Relaxed structures from a DFT study of an O vacancy near the interface of SiO2 on Si(001)

They can include metastable forms and reference structures, such as a clean host or a free molecule. Learned potentials proposed many of the starting structures, and made any amorphous part.

A reaction's end (H8O86Si166), relaxed in r2SCAN:
260
Lattice="12.1738 0 0 0 12.1738 0 -0.3008 0.1299 29.8115" pbc="T T T"
O 0.97 8.329 0.009
O 5.975 6.079 0.097
Si 9.367 11.247 0.129
O 3.816 1.393 0.214
Si 2.463 8.955 0.414
Si 2.267 0.923 0.544
O 10.424 10.087 0.498
Si 4.485 5.557 0.63
Si 11.733 7.677 0.643
Si 7.12 10.572 0.639
Si 5.295 1.927 0.698
Si 11.914 3.915 0.737
Si 7.464 6.628 0.664
Si 9.565 3.289 0.898
O 9.886 0.308 1.022
Si 2.325 10.987 1.694
Si 3.522 7.343 1.827
Si 6.117 0.087 1.931
Si 7.208 8.593 1.938
Si 10.914 9.43 1.942
Si 1.121 2.438 1.95
Si 8.418 4.977 2.034
Si 12.107 5.871 1.995
Si 4.826 3.744 2.067
Si 9.666 1.401 2.226
Si 5.328 8.016 3.247
Si 0.517 10.425 3.179
Si 4.177 11.569 3.156
Si 2.924 3.15 3.317
Si 1.77 6.65 3.269
Si 9.041 9.099 3.344
Si 7.807 0.699 3.442
Si 6.646 4.297 3.411
Si 10.249 5.564 3.395
Si 11.586 1.793 3.455
Si 3.547 1.232 4.569
Si 1.128 8.559 4.556
Si 4.753 9.812 4.638
Si 10.879 3.689 4.702
Si 2.369 4.925 4.73
Si 5.996 6.189 4.65
Si 8.441 10.972 4.681
Si 12.124 12.122 4.735
Si 7.206 2.495 4.794
Si 9.653 7.351 4.774
Si 1.78 0.624 6.027
Si 5.332 1.849 6.029
Si 4.204 5.541 6.048
Si 11.523 7.985 6.033
Si 2.931 9.169 5.987
Si 6.593 10.381 6.023
Si 9.065 3.085 6.088
Si 0.523 4.319 6.056
Si 7.801 6.747 6.074
Si 10.257 11.573 6.061
Si 5.981 0.036 7.391
Si 9.661 1.246 7.416
Si 1.144 2.469 7.381
Si 4.778 3.691 7.393
Si 8.43 4.914 7.428
Si -0.073 6.148 7.404
Si 3.566 7.364 7.39
Si 7.204 8.574 7.423
Si 10.879 9.773 7.432
Si 2.358 10.983 7.393
Si 7.809 0.658 8.755
Si 11.492 1.874 8.756
Si 2.958 3.096 8.753
Si 6.601 4.283 8.773
Si 10.27 5.537 8.764
Si 1.752 6.738 8.763
Si 5.384 7.954 8.78
Si 9.041 9.166 8.786
Si 0.531 10.416 8.772
Si 4.167 11.595 8.765
Si -0.072 0.078 10.136
Si 3.563 1.272 10.115
Si 7.214 2.474 10.148
Si 10.893 3.706 10.124
Si 2.364 4.909 10.132
Si 5.983 6.105 10.141
Si 9.635 7.325 10.146
Si 1.124 8.568 10.102
Si 4.781 9.784 10.128
Si 8.433 11.021 10.118
Si 1.746 0.702 11.504
Si 5.371 1.873 11.503
Si 9.058 3.109 11.483
Si 0.56 4.284 11.5
Si 4.168 5.505 11.531
Si 7.808 6.696 11.514
Si 11.478 7.951 11.465
Si 2.944 9.161 11.458
Si 6.604 10.418 11.474
Si 10.259 11.656 11.474
Si -0.046 6.123 12.815
Si 7.182 8.568 12.794
Si 10.837 9.794 12.777
Si 2.344 11.002 12.772
Si 6.005 0.062 12.861
Si 9.694 1.322 12.861
Si 4.755 3.67 12.916
Si 8.425 4.872 12.915
Si 3.54 7.36 12.853
Si 1.171 2.503 12.952
Si 8.99 9.215 14.117
Si 0.502 10.401 14.084
Si 7.855 0.744 14.193
Si 10.332 5.52 14.172
Si 1.736 6.727 14.237
Si 5.37 7.996 14.177
Si 4.14 11.584 14.156
Si 11.491 1.924 14.296
Si 6.569 4.236 14.294
Si 2.988 3.077 14.397
Si 9.696 7.4 15.409
Si 5.974 6.179 15.502
Si 1.094 8.607 15.484
Si 8.412 11.058 15.476
Si -0.089 12.164 15.508
Si 4.777 9.801 15.566
Si 3.59 1.124 15.666
Si 10.918 3.787 15.679
Si 2.385 4.994 15.728
Si 7.162 2.402 15.753
Si 7.938 6.604 16.675
Si 11.325 8.38 16.779
Si 2.834 9.373 16.836
Si 6.463 10.929 16.78
Si 10.325 11.33 16.809
Si 1.8 0.137 16.89
Si 8.88 3.575 16.9
Si 5.573 1.04 16.991
Si 4.294 5.598 17.024
Si 0.555 4.472 17.137
O 8.271 5.079 17.171
O 10.784 9.825 17.312
O 2.334 10.83 17.364
H 4.754 4.362 17.73
O 7.844 7.643 17.931
H 10.07 12.159 18.015
O 11.637 7.552 18.146
O 0.996 3.279 18.161
O 3.051 8.412 18.167
O 6.897 10.179 18.192
O 1.341 0.807 18.274
O 9.206 3.077 18.43
Si 11.826 6.043 18.678
Si 4.153 7.313 18.655
Si 7.026 8.697 18.832
O 10.363 5.432 19.011
O 5.527 8.109 18.983
Si 4.678 1.29 19.191
O 3.279 2.117 19.196
Si 1.639 2.167 19.155
Si 9.678 4.093 19.611
O 4.428 11.97 19.82
O 0.482 6.16 20.089
O 3.734 6.704 20.137
O 5.661 2.123 20.185
O 7.812 8.82 20.233
O 2.11 3.901 20.44
H 3.036 4.157 20.419
H 1.589 4.717 20.353
O 0.747 1.779 20.466
O 10.797 3.342 20.468
O 8.425 4.586 20.475
H 2.181 10.998 20.532
O 6.11 5.747 20.779
H 2.388 7.956 20.969
Si 3.498 11.372 21.034
O 8.023 1.503 21.116
O 10.568 0.815 21.205
Si 11.542 2.115 21.198
O 8.656 11.153 21.168
Si 4.744 6.364 21.389
Si 6.559 2.035 21.523
Si 7.279 4.918 21.534
Si 0.516 6.921 21.54
O 1.634 8.081 21.554
Si 8.104 9.69 21.564
Si 9.082 0.432 21.703
O 4.209 10.077 21.702
O 11.284 7.601 21.933
O 6.69 3.531 22.131
O 3.365 0.341 22.18
O 5.061 7.688 22.233
O 4.049 5.208 22.279
O 6.723 9.791 22.383
O 9.209 9.02 22.51
O 5.874 1.066 22.638
O 0.819 5.723 22.585
Si 5.227 9.25 22.627
O 11.788 2.629 22.716
O 7.775 5.835 22.775
Si 4.343 1.119 23.196
O 3.905 2.669 23.159
O 9.953 4.531 23.171
Si 10.417 8.195 23.159
O 8.987 0.531 23.32
Si 3.894 4.217 23.558
Si 11.012 3.502 23.831
Si 8.969 5.626 23.848
Si 1.094 5.331 24.121
O 9.787 6.998 24.059
O 2.467 4.513 24.237
O 11.335 9.09 24.159
O 4.951 9.416 24.221
O 11.296 0.227 24.445
Si 9.855 0.939 24.611
O 4.25 0.436 24.669
O -0.085 4.362 24.678
O 5.055 4.505 24.655
O 10.129 2.525 24.763
O 1.704 11.98 24.941
O 1.182 6.68 24.988
O 4.79 7.037 25.15
O 8.415 5.106 25.266
Si 5.424 8.49 25.471
O 7.052 8.479 25.598
Si 0.225 12.133 25.582
Si 3.09 12.261 25.745
Si 11.192 9.338 25.768
O 9.102 0.468 25.936
Si 4.949 5.594 25.852
O 9.594 9.397 26.008
O -0.236 10.71 26.246
Si 1.129 7.36 26.451
O 2.261 8.514 26.511
O 0.318 1.28 26.56
O 11.862 8.101 26.593
Si 8.093 9.254 26.582
O 2.911 1.379 26.718
Si 7.763 5.057 26.738
O 6.289 5.719 26.735
O 3.315 10.992 26.716
O 3.684 5.196 26.756
O 7.486 10.744 26.787
O 4.819 8.958 26.903
O 7.474 3.532 27.175
Si 8.292 12.086 27.194
Si 3.322 9.473 27.262
Si 1.558 1.902 27.451
O 1.745 3.524 27.614
O 1.387 6.18 27.551
O 7.273 1.016 27.772
Si 2.477 4.981 27.798
O 8.733 5.862 27.762
O 8.213 8.47 27.989
Si 7.289 2.505 28.403
O 9.329 11.709 28.374
Si 8.747 7.151 28.781
O 1.277 1.189 28.882
O 3.013 9.394 28.851
H -0.158 4.291 29.141
O 5.893 2.61 29.236
H 6.043 10.486 29.2
O 3.156 5.16 29.263
O 10.273 7.415 29.33
O 8.561 2.794 29.352

A reaction's end (H8O86Si166), relaxed in r2SCAN:
260
Lattice="12.1738 0 0 0 12.1738 0 -0.3008 0.1299 29.8115" pbc="T T T"
O 0.966 8.33 0.004
O 5.971 6.083 0.092
Si 9.363 11.251 0.121
O 3.811 1.395 0.211
Si 2.459 8.958 0.41
Si 2.263 0.924 0.543
O 10.419 10.089 0.49
Si 4.481 5.561 0.625
Si 11.73 7.68 0.64
Si 7.117 10.575 0.632
Si 5.291 1.927 0.694
Si 11.908 3.919 0.733
Si 7.46 6.63 0.661
Si 9.56 3.291 0.895
O 9.882 0.311 1.017
Si 2.321 10.988 1.691
Si 3.518 7.346 1.823
Si 6.112 0.088 1.927
Si 1.115 2.441 1.946
Si 7.203 8.597 1.933
Si 10.908 9.434 1.936
Si 8.413 4.979 2.03
Si 12.102 5.874 1.992
Si 4.821 3.747 2.061
Si 9.661 1.403 2.222
Si 5.323 8.019 3.242
Si 0.51 10.428 3.174
Si 4.172 11.571 3.153
Si 2.918 3.153 3.312
Si 1.764 6.653 3.265
Si 9.035 9.103 3.339
Si 7.802 0.701 3.437
Si 6.64 4.299 3.407
Si 10.243 5.567 3.391
Si 11.58 1.796 3.452
Si 3.541 1.234 4.564
Si 5.99 6.192 4.646
Si 1.121 8.562 4.552
Si 4.747 9.814 4.634
Si 10.872 3.691 4.699
Si 2.363 4.928 4.726
Si 8.435 10.974 4.676
Si 12.117 12.125 4.731
Si 7.199 2.497 4.789
Si 9.646 7.354 4.769
Si 1.773 0.627 6.022
Si 5.325 1.851 6.024
Si 4.198 5.544 6.044
Si 11.515 7.988 6.029
Si 2.924 9.172 5.982
Si 6.586 10.384 6.02
Si 9.058 3.088 6.084
Si 0.517 4.322 6.052
Si 7.794 6.75 6.07
Si 10.25 11.576 6.057
Si 5.973 0.038 7.386
Si 9.653 1.248 7.412
Si 1.136 2.471 7.376
Si 4.77 3.693 7.388
Si 8.422 4.916 7.423
Si 12.093 6.151 7.4
Si 3.557 7.367 7.386
Si 7.196 8.576 7.42
Si 10.871 9.776 7.428
Si 2.35 10.986 7.388
Si 2.95 3.098 8.748
Si 7.8 0.661 8.751
Si 11.484 1.877 8.751
Si 6.593 4.285 8.768
Si 10.263 5.54 8.76
Si 1.744 6.74 8.759
Si 5.375 7.957 8.776
Si 9.032 9.169 8.783
Si 0.523 10.42 8.767
Si 4.159 11.598 8.761
Si -0.081 0.081 10.132
Si 3.554 1.274 10.111
Si 7.204 2.476 10.144
Si 10.885 3.708 10.12
Si 2.355 4.91 10.127
Si 5.972 6.106 10.135
Si 9.626 7.328 10.142
Si 1.116 8.571 10.097
Si 4.771 9.787 10.124
Si 8.422 11.024 10.116
Si 1.737 0.706 11.501
Si 5.362 1.876 11.5
Si 9.049 3.111 11.478
Si 0.551 4.285 11.496
Si 4.158 5.506 11.527
Si 7.797 6.699 11.506
Si 11.471 7.955 11.46
Si 2.934 9.165 11.454
Si 6.592 10.421 11.472
Si 10.25 11.659 11.469
Si -0.054 6.125 12.808
Si 3.53 7.362 12.846
Si 7.17 8.569 12.788
Si 10.829 9.798 12.772
Si 2.333 11.007 12.769
Si 5.991 0.066 12.861
Si 9.686 1.324 12.855
Si 4.742 3.671 12.914
Si 8.41 4.875 12.907
Si 1.162 2.506 12.951
Si 8.981 9.214 14.108
Si 0.493 10.409 14.082
Si 7.846 0.745 14.185
Si 10.317 5.524 14.157
Si 1.729 6.728 14.231
Si 5.36 7.995 14.172
Si 4.124 11.592 14.159
Si 11.48 1.925 14.295
Si 6.556 4.241 14.291
Si 2.977 3.079 14.401
Si 9.686 7.399 15.399
Si 5.956 6.181 15.504
Si 1.087 8.609 15.473
Si 8.403 11.056 15.465
Si -0.102 12.168 15.514
Si 4.767 9.801 15.557
Si 3.569 1.126 15.68
Si 7.152 2.401 15.743
Si 10.901 3.796 15.664
Si 2.38 5.002 15.727
Si 7.926 6.605 16.666
Si 11.32 8.376 16.766
Si 2.826 9.37 16.827
Si 6.455 10.928 16.765
Si 10.311 11.322 16.806
Si 1.777 0.131 16.913
Si 8.866 3.576 16.889
Si 5.569 1.036 16.981
Si 4.285 5.593 17.039
Si 0.544 4.461 17.116
O 8.253 5.079 17.16
O 10.774 9.816 17.306
O 2.324 10.822 17.362
H 4.751 4.353 17.727
O 7.843 7.644 17.922
H 10.048 12.145 18.014
O 0.966 3.201 18.064
O 11.646 7.539 18.126
O 3.047 8.411 18.157
O 6.895 10.182 18.177
O 1.313 0.763 18.319
O 9.188 3.079 18.421
Si 11.813 6.031 18.666
Si 4.147 7.32 18.661
Si 7.025 8.702 18.819
O 10.338 5.439 18.983
O 5.528 8.113 18.974
Si 1.645 2.168 19.119
Si 4.692 1.264 19.187
O 3.278 2.053 19.184
Si 9.656 4.104 19.594
O 4.47 11.942 19.825
O 2.238 4.06 20.064
O 0.442 6.147 20.09
O 5.662 2.109 20.185
O 3.721 6.759 20.157
O 7.818 8.832 20.216
H 1.583 4.742 20.285
O 0.79 1.896 20.487
O 10.777 3.364 20.459
O 8.406 4.602 20.461
H 2.201 10.998 20.521
H 2.865 4.02 20.794
O 6.081 5.738 20.781
H 2.373 7.953 20.97
Si 3.52 11.356 21.029
O 8.036 1.512 21.106
O 10.591 0.834 21.18
Si 11.546 2.152 21.185
O 8.667 11.162 21.164
Si 4.718 6.36 21.391
Si 6.568 2.033 21.517
Si 7.264 4.923 21.527
Si 0.509 6.905 21.536
O 1.604 8.083 21.537
Si 8.11 9.697 21.55
Si 9.104 0.445 21.686
O 4.209 10.052 21.704
O 11.275 7.556 21.964
O 6.689 3.53 22.126
O 3.388 0.329 22.174
O 4.004 5.189 22.265
O 5.06 7.663 22.266
O 6.728 9.779 22.371
O 9.22 9.024 22.489
O 5.89 1.072 22.643
O 0.866 5.696 22.561
Si 5.234 9.233 22.629
O 11.778 2.655 22.71
O 7.759 5.841 22.767
O 3.903 2.668 23.142
Si 4.356 1.116 23.191
O 9.943 4.55 23.172
Si 10.406 8.192 23.164
O 9.011 0.549 23.302
Si 3.895 4.213 23.566
Si 11.003 3.521 23.83
Si 8.948 5.637 23.847
Si 1.105 5.33 24.115
O 9.752 7.015 24.073
O 11.328 9.092 24.155
O 4.964 9.419 24.224
O 2.467 4.494 24.251
O 11.305 0.24 24.44
Si 9.864 0.95 24.604
O 5.062 4.516 24.646
O 4.257 0.447 24.669
O -0.09 4.383 24.671
O 10.131 2.537 24.766
O 1.711 11.987 24.936
O 1.195 6.69 24.965
O 4.786 7.042 25.158
O 8.397 5.105 25.261
Si 5.429 8.493 25.476
O 7.057 8.475 25.602
Si 0.232 12.138 25.577
Si 3.096 12.267 25.744
Si 11.194 9.342 25.764
O 9.103 0.468 25.922
Si 4.949 5.598 25.853
O 9.598 9.4 26.014
O -0.231 10.714 26.237
Si 1.137 7.364 26.433
O 2.27 8.518 26.5
O 0.321 1.283 26.557
O 11.871 8.103 26.58
Si 8.096 9.256 26.583
O 2.915 1.383 26.718
Si 7.758 5.061 26.738
O 3.686 5.183 26.749
O 6.285 5.724 26.74
O 3.319 10.997 26.712
O 7.489 10.747 26.779
O 4.825 8.964 26.906
O 7.469 3.536 27.175
Si 8.294 12.091 27.184
Si 3.325 9.478 27.259
Si 1.559 1.903 27.451
O 1.391 6.18 27.529
O 1.743 3.525 27.613
O 7.273 1.02 27.759
Si 2.476 4.981 27.792
O 8.733 5.868 27.756
O 8.212 8.477 27.993
Si 7.286 2.505 28.399
O 9.329 11.715 28.366
Si 8.745 7.154 28.78
O 3.007 9.398 28.845
O 1.274 1.188 28.879
H -0.165 4.297 29.137
O 5.889 2.606 29.231
H 6.038 10.49 29.194
O 8.557 2.793 29.349
O 3.152 5.169 29.256
O 10.271 7.417 29.325

A reaction's end (H8O86Si166), relaxed in r2SCAN:
260
Lattice="12.1738 0 0 0 12.1738 0 -0.3008 0.1299 29.8115" pbc="T T T"
O 0.978 8.323 -0.003
O 5.986 6.073 0.096
Si 9.38 11.248 0.108
O 3.825 1.389 0.21
Si 2.475 8.94 0.403
Si 2.276 0.923 0.544
O 10.443 10.092 0.475
Si 4.495 5.553 0.628
Si 11.738 7.675 0.625
Si 7.135 10.567 0.627
Si 5.303 1.923 0.697
Si 11.928 3.911 0.724
Si 7.472 6.62 0.67
Si 9.579 3.288 0.885
O 9.9 0.309 1.001
Si 2.345 10.979 1.675
Si 3.537 7.339 1.822
Si 6.135 0.083 1.919
Si 1.137 2.441 1.946
Si 7.223 8.592 1.93
Si 10.929 9.432 1.919
Si 8.435 4.97 2.029
Si 12.122 5.87 1.977
Si 4.84 3.742 2.064
Si 9.684 1.398 2.208
Si 4.196 11.564 3.14
Si 5.345 8.014 3.237
Si 0.538 10.419 3.158
Si 2.941 3.149 3.311
Si 1.784 6.645 3.255
Si 9.061 9.099 3.325
Si 7.828 0.695 3.425
Si 11.603 1.79 3.442
Si 6.664 4.291 3.403
Si 10.269 5.561 3.381
Si 1.151 8.556 4.538
Si 3.572 1.228 4.553
Si 6.02 6.188 4.638
Si 4.777 9.811 4.624
Si 10.903 3.688 4.687
Si 2.392 4.927 4.719
Si 8.468 10.97 4.661
Si -0.021 12.117 4.712
Si 7.232 2.491 4.779
Si 9.679 7.352 4.755
Si 1.807 0.621 6.006
Si 5.36 1.845 6.01
Si 0.549 4.317 6.041
Si 4.23 5.54 6.035
Si 11.549 7.981 6.015
Si 2.956 9.166 5.967
Si 6.622 10.379 6.003
Si 10.289 11.567 6.036
Si 9.092 3.084 6.069
Si 7.829 6.748 6.055
Si 6.016 0.034 7.367
Si 9.703 1.242 7.385
Si 1.179 2.468 7.359
Si 4.811 3.687 7.374
Si 8.462 4.915 7.406
Si -0.041 6.147 7.386
Si 3.599 7.368 7.374
Si 7.237 8.575 7.405
Si 10.908 9.77 7.41
Si 2.386 10.981 7.37
Si 7.857 0.652 8.718
Si 11.53 1.875 8.729
Si 2.994 3.09 8.733
Si 10.302 5.536 8.743
Si 1.787 6.739 8.742
Si 0.56 10.412 8.747
Si 4.201 11.592 8.733
Si 6.636 4.284 8.751
Si 5.421 7.957 8.763
Si 9.075 9.165 8.768
Si -0.038 0.077 10.105
Si 3.602 1.26 10.089
Si 7.275 2.468 10.101
Si 10.936 3.706 10.097
Si 2.413 4.911 10.104
Si 6.025 6.109 10.121
Si 9.673 7.323 10.126
Si 1.159 8.57 10.08
Si 4.817 9.793 10.104
Si 8.473 11.024 10.097
Si 5.441 1.855 11.439
Si 11.516 7.95 11.444
Si 2.983 9.163 11.43
Si 6.64 10.431 11.449
Si 1.782 0.676 11.475
Si 9.103 3.111 11.456
Si 0.608 4.288 11.462
Si 4.213 5.509 11.511
Si 7.851 6.7 11.498
Si 10.299 11.668 11.45
Si 10.871 9.802 12.742
Si 6.05 0.076 12.845
Si 9.729 1.331 12.846
Si 4.864 3.649 12.836
Si 0.018 6.124 12.788
Si 3.577 7.373 12.832
Si 7.212 8.581 12.76
Si 2.369 10.98 12.768
Si 1.226 2.495 12.888
Si 8.488 4.875 12.895
Si 10.399 5.534 14.146
Si 9.01 9.262 14.069
Si 0.528 10.345 14.084
Si 4.181 11.574 14.13
Si 7.885 0.781 14.2
Si 11.551 1.943 14.246
Si 1.794 6.716 14.228
Si 5.409 8.011 14.153
Si 3.109 3.004 14.26
Si 6.636 4.238 14.27
Si 9.738 7.45 15.323
Si -0.066 12.16 15.434
Si 2.601 4.895 15.549
Si 6.041 6.191 15.453
Si 1.076 8.554 15.545
Si 8.414 11.081 15.468
Si 3.636 1.117 15.635
Si 4.811 9.809 15.553
Si 11.025 3.805 15.657
Si 7.227 2.448 15.788
Si 7.995 6.678 16.593
Si 1.814 0.118 16.814
Si 11.245 8.393 16.838
Si 2.858 9.369 16.806
Si 6.463 10.972 16.794
Si 10.343 11.39 16.76
Si 8.984 3.662 16.918
Si 0.809 4.439 16.945
Si 5.577 1.096 17.021
Si 4.4 5.568 16.983
O 8.414 5.188 17.12
O 10.806 9.901 17.278
O 2.357 10.832 17.348
O 0.851 5.998 17.62
H 4.883 4.34 17.684
H 1.681 6.491 17.673
O 7.86 7.748 17.814
H 10.106 0.083 17.945
H 11.292 4.923 18.059
O 3.085 8.364 18.112
O 1.279 0.822 18.182
O 1.136 3.435 18.189
O 6.86 10.225 18.215
O 11.168 7.607 18.255
O 9.301 3.268 18.465
Si 4.204 7.285 18.636
Si 7.051 8.724 18.802
Si 11.393 6.149 18.921
Si 1.591 2.144 19.046
O 5.572 8.082 18.972
Si 4.606 1.364 19.227
O 3.199 2.211 19.27
O 9.94 5.779 19.617
Si 9.534 4.221 19.776
O 4.316 12.036 19.814
O 0.296 6.214 20.131
O 3.713 6.692 20.09
O 5.604 2.153 20.229
O 7.873 8.825 20.181
O 0.743 2.023 20.419
O 10.745 3.49 20.532
H 2.129 10.965 20.53
O 8.157 4.268 20.577
O 5.998 5.661 20.855
H 2.351 7.818 20.939
Si 3.434 11.379 21.036
O 10.537 0.923 21.124
O 8.681 11.168 21.11
O 7.941 1.489 21.162
Si 11.502 2.239 21.178
Si 4.635 6.332 21.402
Si 8.124 9.704 21.518
Si 6.476 2.006 21.584
Si 7.122 4.819 21.649
Si 0.475 6.86 21.597
O 1.68 7.938 21.619
Si 9.075 0.455 21.662
O 4.202 10.104 21.67
O 11.306 7.632 22.039
O 3.251 0.321 22.201
O 4.995 7.686 22.192
O 6.521 3.461 22.309
O 3.901 5.227 22.323
O 6.713 9.77 22.292
O 9.212 9.067 22.505
O 5.771 0.98 22.629
O 0.741 5.635 22.626
Si 5.215 9.243 22.573
O 11.765 2.645 22.726
O 7.71 5.786 22.806
Si 4.253 1.091 23.206
O 3.828 2.646 23.175
O 9.941 4.563 23.182
Si 10.385 8.229 23.204
O 9.015 0.49 23.28
Si 3.816 4.199 23.578
Si 10.97 3.505 23.845
Si 8.933 5.636 23.857
O 9.698 7.037 24.071
Si 1.036 5.292 24.168
O 11.285 9.124 24.22
O 4.974 9.417 24.175
O 2.404 4.466 24.305
O 11.281 0.233 24.473
Si 9.828 0.922 24.595
O 4.199 0.412 24.68
O 10.061 2.514 24.736
O -0.142 4.329 24.744
O 4.997 4.493 24.656
O 1.121 6.66 25.01
O 1.667 11.968 24.98
O 4.796 7.035 25.111
O 8.411 5.095 25.278
Si 5.423 8.491 25.432
O 7.049 8.479 25.592
Si 0.194 12.145 25.624
Si 4.928 5.6 25.835
Si 11.163 9.359 25.827
Si 3.057 12.252 25.773
O 9.044 0.444 25.9
O 9.569 9.41 26.077
O 11.9 10.735 26.309
Si 1.102 7.36 26.465
O 2.245 8.506 26.495
O 0.294 1.306 26.581
O 11.847 8.117 26.633
Si 8.058 9.251 26.607
O 2.893 1.379 26.734
Si 7.744 5.056 26.739
O 6.27 5.715 26.719
O 3.291 10.988 26.745
O 3.665 5.245 26.759
O 7.443 10.738 26.813
O 4.807 8.957 26.86
O 7.459 3.532 27.177
Si 3.314 9.456 27.249
Si 8.267 12.08 27.186
Si 1.545 1.919 27.462
O 1.745 3.538 27.619
O 1.369 6.192 27.577
O 7.263 1.016 27.777
Si 2.469 4.999 27.805
O 8.714 5.86 27.766
O 8.164 8.459 28.012
Si 7.288 2.505 28.403
O 9.326 11.712 28.351
Si 8.738 7.146 28.786
O 3.03 9.352 28.841
O 1.269 1.204 28.893
H -0.147 4.284 29.128
O 5.897 2.617 29.241
H 6.047 10.48 29.196
O 8.568 2.793 29.344
O 3.159 5.161 29.267
O 10.27 7.418 29.317
